Relaxed structures from a DFT study of the reaction Co(CH2CHCH2)* → Co* + CH2CHCH2* on Co/Si-terminated CoSi(100) precovered with 8.5 SiCl per nm²

They can include metastable forms and reference structures, such as a clean host or a free molecule. Learned potentials proposed many of the starting structures, and made any amorphous part.

A slab (Cl10Co48Si58), relaxed in rev-vdW-DF2 with the first 48 atoms held:
116
Lattice="12.4992 0 0 -3.1248 9.3744 0 0 0 25" pbc="T T F"
Co 0 2.219 6
Co 6.25 2.219 6
Co 3.125 5.344 6
Co 9.374 5.344 6
Co 0 8.469 6
Co 6.25 8.469 6
Si 0.983 0 6.055
Si 7.232 0 6.055
Si 4.107 3.125 6.055
Si 10.357 3.125 6.055
Si 0.983 6.25 6.055
Si 7.232 6.25 6.055
Si 4.687 0.58 6.874
Si 10.937 0.58 6.874
Co 2.468 1.562 6.929
Co 8.718 1.562 6.929
Si 1.562 3.704 6.874
Si 7.812 3.704 6.874
Co -0.657 4.687 6.929
Co 5.593 4.687 6.929
Si -1.562 6.829 6.874
Si 4.687 6.829 6.874
Co 2.468 7.812 6.929
Co 8.718 7.812 6.929
Co 4.687 2.468 8.21
Co 10.937 2.468 8.21
Co 1.562 5.593 8.21
Co 7.812 5.593 8.21
Co -1.562 8.718 8.21
Co 4.687 8.718 8.21
Si 0.58 1.562 8.264
Si 6.829 1.562 8.264
Si 3.704 4.687 8.264
Si 9.954 4.687 8.264
Si 0.58 7.812 8.264
Si 6.829 7.812 8.264
Co 5.344 0 9.139
Co 11.594 0 9.139
Si 3.125 0.983 9.084
Si 9.374 0.983 9.084
Co 2.219 3.125 9.139
Co 8.469 3.125 9.139
Si 0 4.107 9.084
Si 6.25 4.107 9.084
Co -0.906 6.25 9.139
Co 5.344 6.25 9.139
Si 3.125 7.232 9.084
Si 9.374 7.232 9.084
Co 0.004 2.222 10.41
Co 6.265 2.22 10.43
Co 9.381 5.328 10.416
Co 3.146 5.378 10.436
Co 6.226 8.447 10.437
Co 0.009 8.467 10.421
Si 0.976 0.008 10.467
Si 10.354 3.123 10.492
Si 4.113 3.16 10.474
Si 7.232 6.213 10.502
Si 1 6.273 10.483
Si 4.097 9.365 10.517
Si 4.674 0.597 11.28
Si 10.952 0.551 11.293
Co 2.439 1.575 11.296
Si 1.563 3.718 11.283
Si 7.835 3.665 11.301
Co -0.635 4.659 11.322
Si -1.542 6.793 11.266
Co 8.749 7.777 11.32
Co 8.726 1.509 11.355
Co 5.602 4.693 11.404
Si 4.687 6.84 11.352
Co 2.495 7.862 11.415
Co 10.971 2.421 12.583
Co 4.729 2.461 12.572
Co 1.594 5.616 12.59
Si 6.858 7.808 12.63
Co -1.556 8.701 12.588
Co 7.877 5.505 12.664
Si 0.569 7.783 12.735
Si 6.865 1.48 12.841
Si 0.568 1.613 12.819
Si 3.721 4.736 12.766
Co 4.67 8.664 12.824
Si 10.035 4.558 12.903
Si 3.032 0.897 13.384
Co -0.889 6.135 13.431
Si 9.495 7.02 13.412
Co 8.502 2.971 13.479
Co 2.27 3.078 13.457
Si 0.103 4.066 13.525
Co 8.557 9.246 13.542
Co 5.148 0.095 13.643
Si 9.464 0.915 13.56
Si 6.348 3.893 13.565
Co 5.422 6.237 13.73
Si 3.023 7.176 13.701
Si 7.51 6.294 14.789
Si 4.685 2.049 14.898
Si 5.345 8.19 14.985
Si -2.108 9.087 14.958
Si 4.925 4.843 15.431
Si -0.759 7.169 15.405
Si 1.425 8.188 15.419
Si 2.904 3.649 15.458
Si 7.645 8.559 15.458
Si 8.754 2.964 15.621
Cl 1.264 1.119 16.494
Cl 8.445 5.084 16.464
Cl 10.6 2.703 16.55
Cl 4.403 8.058 16.826
Cl 7.402 2.013 16.892
Cl 1.916 4.228 17.179
Cl -1.02 6.359 17.308
Cl 1.45 9.031 17.351
Cl 5.417 4.944 17.451
Cl 8 8.664 17.498
